Relaxed point defects in PbTa2O6 (Pnma)

Each is one defect in a periodic cell, named by the atoms that it adds and removes. Nearby atoms may have rearranged, and its site needn't be the most stable one. Unless it was free, the lattice is the bulk crystal's, which may come from another functional.

Ta in place of one O atom (O47Pb8Ta17, charge -2, atomic moments summing to 0.7 μB), loosely relaxed in r2SCAN:
72
Lattice="0 7.6558 -5.704 0 7.6558 5.704 11.0602 0 0" pbc="T T T"
Ta 3.909 7.738 -5.467
O 8.672 7.308 -4.88
O 5.839 7.343 -4.478
O 0.237 7.36 -4.062
Ta 3.251 9.572 -3.543
O 9.595 9.569 -3.483
O 3.347 7.353 -3.441
Pb 6.104 9.567 -3.224
Ta 9.469 7.668 -3.087
Pb 5.132 5.793 -2.753
Ta 1.567 3.841 -2.725
O 9.389 5.709 -2.722
Ta 1.522 7.582 -2.625
O 1.384 9.571 -2.613
Ta 1.521 11.563 -2.618
O 7.889 3.453 -2.054
O 1.459 5.689 -2.125
O 7.917 7.934 -2.011
O 7.913 11.204 -2.018
O 10.812 3.554 -1.722
O 10.746 7.79 -1.584
O 10.744 11.348 -1.582
O 5.271 7.864 -1.215
O 5.269 11.274 -1.218
O 5.265 3.428 -1.134
O 2.455 3.469 -0.993
O 6.984 5.724 -0.763
O 2.358 7.948 -0.786
O 2.358 11.188 -0.785
O 6.984 13.413 -0.765
Ta 7.112 3.849 -0.244
Pb 10.602 5.729 -0.239
Ta 7.109 7.624 -0.223
Ta 7.109 11.509 -0.226
Pb 10.594 13.415 -0.239
O 3.824 5.721 0.067
Pb 0.366 9.57 0.148
O 7.16 9.569 0.132
O 3.83 13.418 0.07
O 7.202 1.914 0.176
Ta 3.918 3.752 0.23
Ta 3.943 7.665 0.206
Ta 3.944 11.48 0.206
Pb 0.934 1.913 0.252
O 8.679 4.176 0.822
O 8.687 7.283 0.792
O 4.086 9.568 0.756
O 8.687 11.854 0.789
O 5.839 4.139 1.224
O 5.813 7.393 1.236
O 5.812 11.741 1.233
O 0.236 7.364 1.539
O 0.238 11.775 1.537
O 0.238 4.131 1.647
O 3.197 7.35 2.046
O 9.584 9.569 2.008
O 3.199 11.784 2.047
O 3.337 4.129 2.253
O 1.572 9.569 2.53
Ta 9.471 3.817 2.618
Ta 9.473 7.689 2.616
Pb 5.879 9.571 2.625
Ta 9.476 11.451 2.614
Pb 5.129 5.695 2.952
O 9.386 5.774 2.985
Ta 1.566 7.647 2.979
O 1.456 5.795 3.586
O 7.885 8.03 3.651
O 10.809 7.928 3.985
O 5.261 8.061 4.575
O 2.453 8.012 4.712
Ta 7.104 7.63 5.459

Ta in place of one Pb atom (O48Pb7Ta17, charge +3), loosely relaxed in r2SCAN:
72
Lattice="0 7.6558 -5.704 0 7.6558 5.704 11.0602 0 0" pbc="T T T"
Ta 3.913 7.678 -5.502
O 8.682 7.278 -4.87
O 5.75 7.379 -4.49
O 0.354 7.66 -4.337
O 9.873 9.57 -4.011
O 3.178 7.291 -3.674
O 1.624 9.571 -3.453
Ta 9.434 7.626 -3.086
Pb 5.81 9.57 -3.061
O 9.541 5.779 -2.695
Ta 1.575 3.781 -2.584
Pb 5.16 5.761 -2.627
Ta 1.644 7.549 -2.589
Ta 1.644 11.592 -2.589
O 1.404 5.749 -2.123
O 7.895 3.494 -2.008
O 7.966 8.061 -2.038
O 7.967 11.076 -2.037
O 10.875 8.038 -1.831
O 10.875 11.1 -1.832
O 10.784 3.496 -1.518
O 5.249 3.574 -1.217
O 5.287 7.907 -1.201
O 5.288 11.236 -1.202
O 2.426 8.092 -0.939
O 2.425 11.048 -0.939
O 7.02 5.755 -0.757
O 7.018 13.386 -0.756
O 2.235 3.352 -0.699
Ta 7.081 3.852 -0.2
Pb 10.629 5.635 -0.196
O 3.81 5.742 -0.193
Ta 7.114 7.637 -0.188
Ta 7.115 11.503 -0.189
O 3.809 13.399 -0.194
Pb 10.626 13.506 -0.196
O 7.152 1.914 0.18
Ta 3.914 3.803 0.203
Ta 3.969 7.668 0.25
Pb 0.376 9.571 0.225
O 7.173 9.57 0.16
Ta 3.969 11.468 0.25
Ta 0.486 1.914 0.729
O 4.027 9.57 0.745
O 4.088 1.914 0.751
O 8.682 4.207 0.834
O 8.657 7.303 0.904
O 8.66 11.839 0.902
O 5.752 4.102 1.215
O 5.758 7.389 1.218
O 5.759 11.748 1.219
O 0.355 3.825 1.365
O 0.25 7.444 1.712
O 0.251 11.698 1.711
O 3.177 4.196 2.03
O 3.125 7.317 2.056
O 9.604 9.57 2.102
O 3.125 11.827 2.056
Ta 9.435 3.858 2.618
O 1.662 9.571 2.65
Ta 9.476 7.727 2.68
Pb 5.905 9.571 2.693
Ta 9.477 11.415 2.68
O 9.541 5.704 3.01
Pb 5.16 5.722 3.078
Ta 1.574 7.705 3.121
O 1.405 5.737 3.579
O 7.893 7.987 3.695
O 10.783 7.99 4.188
O 5.248 7.913 4.487
O 2.233 8.135 5.008
Ta 7.079 7.634 5.504

Ta in place of one Pb atom (O48Pb7Ta17, charge +2, atomic moments summing to 0.8 μB), loosely relaxed in r2SCAN:
72
Lattice="0 7.6558 -5.704 0 7.6558 5.704 11.0602 0 0" pbc="T T T"
Ta 3.892 7.679 -5.494
O 8.66 7.336 -4.893
O 5.738 7.389 -4.507
O 0.383 7.548 -4.225
O 10.004 9.57 -3.968
O 3.2 7.275 -3.645
O 1.673 9.572 -3.239
Ta 9.493 7.673 -3.114
Pb 5.807 9.57 -3.048
O 9.537 5.799 -2.794
Ta 1.529 3.796 -2.587
Pb 5.142 5.755 -2.641
Ta 1.641 7.541 -2.586
Ta 1.642 11.601 -2.584
O 7.866 3.527 -2.053
O 1.455 5.727 -2.055
O 7.988 8.07 -2.058
O 7.991 11.067 -2.057
O 10.871 7.994 -1.747
O 10.872 11.147 -1.746
O 10.756 3.577 -1.605
O 5.192 3.565 -1.226
O 5.272 7.905 -1.219
O 5.273 11.239 -1.22
O 2.413 8.077 -0.883
O 2.414 11.061 -0.883
O 6.998 5.752 -0.78
O 6.997 13.389 -0.778
O 2.139 3.302 -0.589
Ta 7.072 3.853 -0.219
Pb 10.65 5.637 -0.167
O 3.799 5.731 -0.185
Ta 7.115 7.641 -0.233
Ta 7.117 11.5 -0.234
O 3.8 13.408 -0.184
Pb 10.647 13.502 -0.17
O 7.111 1.915 0.104
O 7.152 9.57 0.141
Ta 3.891 3.806 0.21
Pb 0.394 9.569 0.155
Ta 3.955 7.671 0.26
Ta 3.955 11.47 0.261
Ta 0.751 1.913 0.742
O 4.051 1.914 0.781
O 8.66 4.15 0.811
O 8.67 7.306 0.834
O 4.054 9.57 0.756
O 8.671 11.835 0.833
O 5.739 4.093 1.197
O 5.77 7.385 1.199
O 5.77 11.751 1.2
O 0.387 3.938 1.48
O 0.279 7.441 1.67
O 0.279 11.7 1.669
O 3.201 4.212 2.059
O 3.114 7.324 2.056
O 9.588 9.569 2.101
O 3.115 11.819 2.057
Ta 9.496 3.808 2.589
Ta 9.453 7.702 2.64
Ta 9.454 11.436 2.639
O 1.675 9.571 2.73
Pb 5.898 9.571 2.664
O 9.538 5.684 2.909
Pb 5.143 5.73 3.061
Ta 1.53 7.692 3.117
O 1.457 5.76 3.65
O 7.865 7.954 3.651
O 10.755 7.907 4.1
O 5.191 7.922 4.478
O 2.14 8.181 5.113
Ta 7.071 7.633 5.485

Pb in place of one O atom (O47Pb9Ta16, charge +2), loosely relaxed in r2SCAN:
72
Lattice="0 7.6558 -5.704 0 7.6558 5.704 11.0602 0 0" pbc="T T T"
Ta 3.995 7.649 -5.51
O 8.726 7.358 -4.834
O 5.802 7.361 -4.462
O 0.324 7.343 -3.994
O 3.149 7.337 -3.673
O 9.734 9.57 -3.532
Pb 5.909 9.568 -3.076
Ta 9.524 7.676 -2.994
Ta 1.615 3.789 -2.653
Pb 5.183 5.739 -2.656
O 9.446 5.763 -2.69
Ta 1.65 7.423 -2.507
Ta 1.646 11.72 -2.509
O 7.99 3.501 -1.985
O 7.95 8.047 -1.991
O 7.948 11.09 -1.991
O 1.496 5.669 -1.949
O 10.848 3.62 -1.689
O 10.894 7.921 -1.591
O 10.893 11.215 -1.592
O 5.334 3.585 -1.218
O 5.324 7.937 -1.204
O 5.323 11.206 -1.206
O 2.481 3.471 -0.889
O 2.464 8.103 -0.87
O 2.462 11.037 -0.87
O 7.021 5.75 -0.743
O 7.018 13.389 -0.747
Pb 9.802 1.916 -0.401
Ta 7.112 3.889 -0.192
O 3.923 5.76 -0.16
Ta 7.13 7.656 -0.217
Ta 7.13 11.483 -0.218
O 3.924 13.379 -0.163
Pb 10.667 5.672 -0.122
Pb 10.667 13.469 -0.119
O 7.126 1.914 0.182
Ta 3.992 3.834 0.191
Ta 4.006 7.694 0.246
Pb 0.426 9.571 0.153
O 7.206 9.57 0.231
Ta 4.003 11.444 0.244
O 4.08 1.913 0.741
O 8.723 7.275 0.798
O 4.119 9.57 0.82
O 8.721 11.868 0.798
O 8.724 4.126 0.871
Pb 1.234 1.911 1.026
O 5.802 4.119 1.243
O 5.812 7.391 1.24
O 5.811 11.747 1.239
O 0.291 7.354 1.62
O 0.29 11.785 1.617
O 0.323 4.145 1.712
O 3.146 4.15 2.029
O 3.163 7.267 2.011
O 3.161 11.877 2.009
O 9.619 9.569 2.133
Ta 9.503 7.638 2.563
O 1.658 9.57 2.631
Ta 9.499 11.501 2.564
Ta 9.523 3.809 2.711
Pb 6.013 9.571 2.671
O 9.443 5.721 3.018
Pb 5.18 5.741 3.052
Ta 1.618 7.696 3.055
O 7.997 7.986 3.726
O 1.5 5.816 3.757
O 10.852 7.865 4.016
O 5.336 7.902 4.486
O 2.482 8.014 4.817
Ta 7.113 7.594 5.51

Pb in place of one O atom (O47Pb9Ta16, charge +4), loosely relaxed in r2SCAN:
72
Lattice="0 7.6558 -5.704 0 7.6558 5.704 11.0602 0 0" pbc="T T T"
Ta 4.034 7.609 -5.495
O 8.715 7.339 -4.813
O 5.768 7.37 -4.45
O 0.293 7.407 -4.005
O 3.026 7.451 -3.745
O 9.625 9.57 -3.497
Ta 9.496 7.678 -2.981
Pb 5.954 9.57 -2.995
Ta 1.637 3.763 -2.697
Pb 5.188 5.717 -2.64
O 9.476 5.752 -2.649
Ta 1.574 7.339 -2.507
Ta 1.573 11.801 -2.505
O 7.934 8.029 -1.956
O 7.936 11.108 -1.953
O 8.094 3.437 -1.872
O 1.537 5.631 -1.931
O 10.911 3.549 -1.66
O 10.915 7.949 -1.609
O 10.915 11.189 -1.61
O 5.364 3.582 -1.225
O 5.328 7.936 -1.195
O 5.329 11.207 -1.196
O 2.504 3.415 -0.924
O 2.467 8.119 -0.947
O 2.465 11.02 -0.944
O 7.015 5.749 -0.744
O 7.016 13.392 -0.744
Pb 9.614 1.912 -0.278
Ta 7.098 3.918 -0.191
O 3.896 5.751 -0.185
Ta 7.138 7.659 -0.169
Ta 7.14 11.484 -0.168
O 3.895 13.387 -0.187
Pb 10.624 5.633 -0.087
Pb 10.622 13.51 -0.089
O 7.191 1.913 0.219
Ta 4.036 3.872 0.21
Ta 3.985 7.713 0.204
Pb 0.38 9.57 0.165
Ta 3.985 11.424 0.204
O 7.204 9.57 0.255
Pb 1.532 1.916 0.576
O 4.031 1.913 0.699
O 4.097 9.569 0.809
O 8.713 4.146 0.894
O 8.708 7.264 0.86
O 8.71 11.877 0.859
O 5.786 7.383 1.243
O 5.786 11.753 1.244
O 5.768 4.11 1.253
O 0.294 7.339 1.626
O 0.295 11.804 1.626
O 0.292 4.082 1.7
O 3.024 4.025 1.961
O 3.165 7.245 1.98
O 3.165 11.899 1.979
O 9.649 9.57 2.123
O 1.707 9.571 2.523
Ta 9.545 7.651 2.605
Ta 9.548 11.492 2.605
Ta 9.496 3.809 2.723
Pb 5.983 9.57 2.655
Ta 1.637 7.723 3.007
O 9.476 5.732 3.059
Pb 5.19 5.766 3.066
O 1.537 5.854 3.772
O 8.091 8.048 3.83
O 10.91 7.933 4.045
O 5.364 7.903 4.48
O 2.506 8.072 4.779
Ta 7.096 7.57 5.515

Pb in place of one O atom (O47Pb9Ta16, charge -2), loosely relaxed in r2SCAN:
72
Lattice="0 7.6558 -5.704 0 7.6558 5.704 11.0602 0 0" pbc="T T T"
Ta 3.924 7.668 -5.331
O 8.709 7.339 -4.809
O 5.825 7.349 -4.405
O 0.195 7.18 -3.973
O 3.421 7.001 -3.472
O 9.605 9.57 -3.444
Pb 6.072 9.573 -3.062
Ta 9.533 7.642 -3
Ta 1.697 7.481 -2.72
Ta 1.62 3.798 -2.639
Pb 5.224 5.686 -2.623
O 9.343 5.721 -2.608
O 1.453 5.678 -2.068
O 7.914 3.466 -1.988
O 7.938 8 -1.952
O 7.938 11.136 -1.953
O 10.851 3.607 -1.691
O 10.877 7.891 -1.59
O 10.876 11.247 -1.593
O 5.334 7.887 -1.254
O 5.334 11.255 -1.256
O 2.681 3.477 -1.104
O 5.33 3.524 -1.104
O 2.463 8.093 -0.994
O 2.461 11.045 -0.996
O 7.027 5.74 -0.66
O 7.029 13.401 -0.666
Pb 10.062 1.915 -0.243
Ta 7.091 3.855 -0.18
O 3.89 5.734 -0.175
Pb 10.654 5.777 -0.187
Ta 7.103 7.653 -0.202
Ta 7.104 11.493 -0.203
O 3.89 13.405 -0.176
Pb 10.662 13.36 -0.184
Pb 0.485 9.57 0.08
Ta 3.953 7.679 0.163
O 7.179 9.572 0.23
Ta 3.948 11.464 0.161
O 7.169 1.915 0.287
Ta 3.921 3.821 0.375
O 4.079 9.57 0.702
O 8.687 7.278 0.831
O 8.686 11.867 0.833
O 4.273 1.913 0.869
O 8.709 4.148 0.894
Pb 1.564 1.91 1.036
O 5.75 7.422 1.215
O 5.748 11.718 1.212
O 5.822 4.13 1.301
O 0.202 7.361 1.588
O 0.201 11.776 1.586
O 0.196 4.309 1.73
O 3.084 7.301 1.87
O 3.08 11.835 1.867
O 9.564 9.57 2.14
O 3.416 4.49 2.229
Ta 9.481 7.652 2.591
O 1.562 9.568 2.567
Ta 9.483 11.483 2.591
Ta 9.532 3.839 2.703
Pb 5.894 9.573 2.752
Ta 1.693 3.998 2.979
Pb 5.215 5.804 3.081
O 9.342 5.762 3.096
Ta 1.622 7.678 3.065
O 1.454 5.804 3.642
O 7.92 8.018 3.72
O 10.851 7.877 4.014
O 2.685 8.008 4.597
O 5.331 7.964 4.599
Ta 7.092 7.63 5.523

Pb in place of one O atom (O47Pb9Ta16, charge +3, atomic moments summing to 0.5 μB), loosely relaxed in r2SCAN:
72
Lattice="0 7.6558 -5.704 0 7.6558 5.704 11.0602 0 0" pbc="T T T"
Ta 4.004 7.637 -5.503
O 8.722 7.355 -4.836
O 5.79 7.364 -4.45
O 0.32 7.374 -4.015
O 3.115 7.36 -3.697
O 9.696 9.57 -3.54
Ta 9.511 7.682 -2.997
Pb 5.908 9.569 -3.043
Ta 1.622 3.775 -2.659
Pb 5.172 5.732 -2.653
O 9.463 5.763 -2.689
Ta 1.62 7.388 -2.518
Ta 1.618 11.751 -2.519
O 7.951 8.041 -1.976
O 7.951 11.096 -1.976
O 8.052 3.463 -1.922
O 1.525 5.66 -1.939
O 10.872 3.597 -1.67
O 10.908 7.939 -1.613
O 10.908 11.198 -1.614
O 5.344 3.579 -1.218
O 5.325 7.934 -1.2
O 5.324 11.209 -1.201
O 2.473 3.438 -0.876
O 2.465 8.111 -0.904
O 2.463 11.029 -0.902
O 7.018 5.751 -0.751
O 7.017 13.389 -0.753
Pb 9.65 1.913 -0.365
Ta 7.092 3.914 -0.188
O 3.909 5.754 -0.166
Ta 7.133 7.66 -0.199
Ta 7.134 11.48 -0.199
O 3.909 13.385 -0.168
Pb 10.645 5.658 -0.112
Pb 10.644 13.485 -0.112
O 7.165 1.914 0.192
Ta 4.003 3.846 0.2
Ta 3.994 7.701 0.23
Pb 0.422 9.57 0.153
O 7.204 9.57 0.239
Ta 3.993 11.437 0.229
O 4.066 1.913 0.744
O 8.715 7.272 0.823
O 4.109 9.569 0.815
O 8.715 11.87 0.823
Pb 1.356 1.913 0.854
O 8.721 4.13 0.869
O 5.801 7.387 1.24
O 5.8 11.75 1.24
O 5.79 4.116 1.254
O 0.3 7.35 1.626
O 0.3 11.791 1.625
O 0.318 4.115 1.691
O 3.114 4.123 2.008
O 3.163 7.264 2.006
O 3.161 11.879 2.004
O 9.639 9.57 2.132
Ta 9.528 7.643 2.577
O 1.689 9.57 2.595
Ta 9.528 11.499 2.578
Ta 9.51 3.804 2.708
Pb 6 9.571 2.663
O 9.462 5.722 3.02
Ta 1.624 7.71 3.047
Pb 5.171 5.749 3.054
O 1.525 5.823 3.765
O 8.054 8.022 3.783
O 10.874 7.887 4.035
O 5.345 7.907 4.487
O 2.474 8.047 4.828
Ta 7.092 7.571 5.515

Pb in place of one O atom (O47Pb9Ta16, charge -1, atomic moments summing to 0.7 μB), loosely relaxed in r2SCAN:
72
Lattice="0 7.6558 -5.704 0 7.6558 5.704 11.0602 0 0" pbc="T T T"
Ta 3.928 7.645 -5.36
O 8.711 7.346 -4.808
O 5.808 7.369 -4.416
O 0.203 7.199 -3.963
O 3.404 7.013 -3.486
O 9.648 9.573 -3.452
Pb 6.042 9.577 -3.057
Ta 9.535 7.649 -2.995
Ta 1.618 3.786 -2.652
Ta 1.697 7.447 -2.671
Ta 1.667 11.673 -2.673
Pb 5.24 5.713 -2.639
O 9.353 5.727 -2.61
O 1.457 5.661 -2.055
O 7.937 3.463 -1.975
O 7.939 8.019 -1.957
O 7.933 11.122 -1.961
O 10.857 3.601 -1.69
O 10.892 7.896 -1.59
O 10.887 11.236 -1.592
O 5.33 11.244 -1.253
O 5.339 7.905 -1.25
O 2.657 3.473 -1.077
O 5.342 3.534 -1.123
O 2.463 8.101 -0.978
O 2.455 11.039 -0.977
O 7.035 5.744 -0.665
O 7.022 13.404 -0.673
Pb 10.048 1.917 -0.259
Ta 7.11 3.863 -0.183
O 3.905 5.749 -0.205
Pb 10.645 5.76 -0.171
Ta 7.111 7.658 -0.202
Ta 7.108 11.494 -0.207
O 3.886 13.392 -0.185
Pb 10.652 13.388 -0.164
Pb 0.456 9.564 0.11
Ta 3.966 7.69 0.171
O 7.186 9.575 0.238
Ta 3.957 11.455 0.174
O 7.167 1.92 0.282
Ta 3.956 3.849 0.314
O 4.084 9.569 0.721
O 4.144 1.925 0.838
O 8.692 7.278 0.834
O 8.689 11.871 0.831
O 8.715 4.148 0.896
Pb 1.561 1.875 1.041
O 5.757 7.418 1.217
O 5.752 11.721 1.21
O 5.811 4.129 1.283
O 0.207 7.354 1.591
O 0.213 11.781 1.591
O 0.197 4.303 1.739
O 3.092 7.282 1.873
O 3.094 11.836 1.89
O 9.575 9.571 2.142
O 3.359 4.44 2.176
Ta 9.484 7.649 2.594
O 1.575 9.564 2.555
Ta 9.488 11.489 2.588
Ta 9.533 3.839 2.707
Pb 5.913 9.568 2.74
Ta 1.622 7.682 3.048
Pb 5.185 5.786 3.076
O 9.346 5.76 3.105
O 1.459 5.81 3.656
O 7.933 8.027 3.731
O 10.86 7.881 4.015
O 2.682 8 4.591
O 5.329 7.961 4.594
Ta 7.097 7.631 5.521

Pb in place of one Ta atom (O48Pb9Ta15, charge -3), loosely relaxed in r2SCAN:
72
Lattice="0 7.6558 -5.704 0 7.6558 5.704 11.0602 0 0" pbc="T T T"
Ta 3.937 7.704 -5.484
O 8.659 7.306 -4.869
O 5.804 7.443 -4.475
O 0.185 7.224 -4.098
O 3.223 7.163 -3.685
O 9.55 9.548 -3.613
O 1.648 9.281 -3.49
Ta 9.5 7.651 -3.085
Pb 5.972 9.614 -3.074
O 9.358 5.724 -2.668
Ta 1.59 7.593 -2.723
Ta 1.59 3.846 -2.603
Pb 5.167 5.761 -2.638
Pb 1.829 11.412 -2.538
O 7.905 3.428 -2.07
O 1.41 5.7 -2.057
O 7.765 11.142 -2.086
O 7.919 8.013 -2.026
O 10.84 7.943 -1.693
O 10.771 3.576 -1.621
O 10.521 11.153 -1.479
O 5.312 3.572 -1.279
O 5.314 7.993 -1.253
O 5.194 11.211 -1.163
O 2.431 8.105 -0.954
O 2.322 3.474 -0.769
O 7.026 5.747 -0.809
O 6.993 13.388 -0.697
O 3.941 5.793 -0.405
Ta 7.155 3.844 -0.264
Ta 7.101 11.482 -0.25
Pb 10.656 13.381 -0.27
Pb 10.631 5.686 -0.152
Ta 7.125 7.622 -0.243
O 2.254 11.052 -0.175
O 3.905 13.392 -0.128
O 7.194 1.913 0.142
Ta 3.945 7.702 0.149
Ta 3.967 3.849 0.169
Pb 0.362 9.621 0.209
O 7.181 9.553 0.172
Pb 0.342 1.959 0.262
Ta 3.942 11.489 0.365
O 4.112 1.95 0.753
O 8.644 4.223 0.805
O 8.678 7.297 0.823
O 4.19 9.524 0.826
O 8.663 11.809 0.819
O 5.864 4.1 1.159
O 5.773 7.312 1.159
O 5.849 11.704 1.281
O 0.068 4.08 1.567
O 0.231 7.341 1.644
O 0.246 11.746 1.653
O 3.491 4.506 1.847
O 3.09 7.287 1.92
O 9.577 9.563 2.088
O 3.28 11.849 2.24
Ta 9.471 7.675 2.647
Pb 5.946 9.579 2.634
Ta 9.479 11.467 2.612
Ta 9.52 3.796 2.658
O 1.597 9.593 2.72
Pb 5.213 5.684 2.949
O 9.382 5.744 3.04
Ta 1.574 7.615 3.06
O 7.878 7.988 3.669
O 1.395 5.949 3.872
O 10.759 7.978 4.053
O 5.271 7.911 4.494
O 2.439 8.115 4.856
Ta 7.1 7.63 5.488

Pb in place of one Ta atom (O48Pb9Ta15, charge -1), loosely relaxed in r2SCAN:
72
Lattice="0 7.6558 -5.704 0 7.6558 5.704 11.0602 0 0" pbc="T T T"
Ta 3.946 7.674 -5.504
O 8.674 7.306 -4.863
O 5.79 7.394 -4.48
O 0.238 7.339 -4.082
O 3.169 7.239 -3.705
O 9.572 9.563 -3.618
O 1.668 9.483 -3.175
Ta 9.478 7.668 -3.062
Pb 5.915 9.575 -3.065
O 9.404 5.735 -2.684
Ta 1.588 7.621 -2.678
Ta 1.585 3.856 -2.622
Pb 5.135 5.746 -2.638
Pb 1.622 11.525 -2.625
O 1.454 5.735 -2.068
O 7.912 3.452 -2.043
O 7.908 8.016 -2.017
O 7.845 11.123 -2.041
O 10.818 7.94 -1.658
O 10.805 3.565 -1.631
O 10.689 11.195 -1.596
O 5.288 3.558 -1.235
O 5.284 7.946 -1.232
O 5.26 11.21 -1.197
O 2.395 8.028 -0.87
O 2.368 3.469 -0.804
O 6.999 5.743 -0.783
O 2.343 11.036 -0.66
O 7.003 13.389 -0.731
Ta 7.121 3.844 -0.245
O 3.922 5.749 -0.238
Pb 10.648 5.726 -0.176
Ta 7.116 7.628 -0.216
Ta 7.109 11.5 -0.203
O 3.901 13.382 -0.181
Pb 10.658 13.397 -0.239
O 7.173 1.914 0.165
Ta 3.954 3.808 0.216
Ta 3.941 7.677 0.191
Pb 0.384 9.591 0.174
O 7.169 9.562 0.18
Pb 0.386 1.947 0.267
Ta 3.945 11.457 0.252
O 4.097 1.911 0.752
O 8.673 4.198 0.812
O 8.681 7.299 0.832
O 4.113 9.55 0.795
O 8.688 11.825 0.827
O 5.826 4.097 1.2
O 5.781 7.361 1.203
O 5.806 11.738 1.249
O 0.146 4.102 1.541
O 0.252 7.368 1.636
O 0.266 11.754 1.633
O 3.369 4.285 2.016
O 3.121 7.278 1.982
O 9.6 9.568 2.086
O 3.182 11.848 2.068
Ta 9.43 3.801 2.629
Ta 9.477 7.68 2.646
Pb 5.931 9.551 2.645
Ta 9.487 11.457 2.628
O 1.637 9.584 2.688
Pb 5.15 5.696 3.019
O 9.397 5.745 3.023
Ta 1.579 7.644 3.063
O 7.902 8.011 3.686
O 1.442 5.843 3.783
O 10.795 7.95 4.061
O 5.283 7.918 4.483
O 2.408 8.063 4.859
Ta 7.114 7.629 5.495

Pb in place of one Ta atom (O48Pb9Ta15, charge -2, atomic moments summing to 0.9 μB), loosely relaxed in r2SCAN:
72
Lattice="0 7.6558 -5.704 0 7.6558 5.704 11.0602 0 0" pbc="T T T"
Ta 3.943 7.681 -5.501
O 8.668 7.311 -4.867
O 5.797 7.411 -4.479
O 0.222 7.296 -4.09
O 3.186 7.204 -3.703
O 9.563 9.558 -3.616
O 1.66 9.402 -3.29
Ta 9.486 7.663 -3.072
Pb 5.938 9.602 -3.071
O 9.386 5.73 -2.689
Ta 1.59 7.606 -2.693
Ta 1.584 3.852 -2.608
Pb 5.149 5.75 -2.641
Pb 1.708 11.517 -2.602
O 7.915 3.44 -2.061
O 1.434 5.717 -2.052
O 7.793 11.133 -2.072
O 7.914 8.015 -2.022
O 10.825 7.94 -1.673
O 10.79 3.568 -1.629
O 10.59 11.175 -1.53
O 5.3 3.562 -1.264
O 5.295 7.965 -1.239
O 5.227 11.206 -1.184
O 2.41 8.051 -0.9
O 2.348 3.472 -0.782
O 7.01 5.745 -0.807
O 7.003 13.387 -0.715
O 2.297 11.019 -0.451
Ta 7.142 3.842 -0.259
O 3.936 5.764 -0.311
Pb 10.628 5.707 -0.166
Ta 7.12 7.621 -0.23
Ta 7.104 11.488 -0.227
O 3.901 13.381 -0.164
Pb 10.646 13.397 -0.249
O 7.183 1.912 0.149
Ta 3.97 3.818 0.191
Ta 3.943 7.682 0.177
Pb 0.371 9.604 0.177
O 7.174 9.555 0.171
Pb 0.381 1.956 0.282
Ta 3.943 11.464 0.301
O 4.111 1.923 0.752
O 8.647 4.218 0.813
O 8.677 7.297 0.828
O 4.152 9.533 0.819
O 8.677 11.812 0.819
O 5.852 4.096 1.173
O 5.78 7.335 1.185
O 5.829 11.722 1.262
O 0.082 4.094 1.542
O 0.244 7.347 1.645
O 0.264 11.749 1.638
O 3.465 4.375 1.944
O 3.105 7.271 1.96
O 9.59 9.565 2.08
O 3.219 11.85 2.137
Ta 9.476 7.68 2.649
Pb 5.942 9.56 2.635
Ta 9.487 11.459 2.615
Ta 9.468 3.8 2.651
O 1.625 9.592 2.706
Pb 5.194 5.685 2.991
O 9.391 5.747 3.036
Ta 1.576 7.639 3.064
O 7.891 7.999 3.677
O 1.412 5.922 3.867
O 10.775 7.981 4.057
O 5.28 7.912 4.484
O 2.43 8.104 4.86
Ta 7.106 7.629 5.491
